Relaxed crystal structures

WB4 (P63/mmc), relaxed in PBEsol:
{"group": "P6_3/mmc", "cell": {"a": 2.936, "c": 10.952}, "sites": [["W", "2c", "1/3", "2/3", 0.25], ["B", "4f", "1/3", "2/3", 0.0456], ["B", "4f", "1/3", "2/3", 0.6115]]}
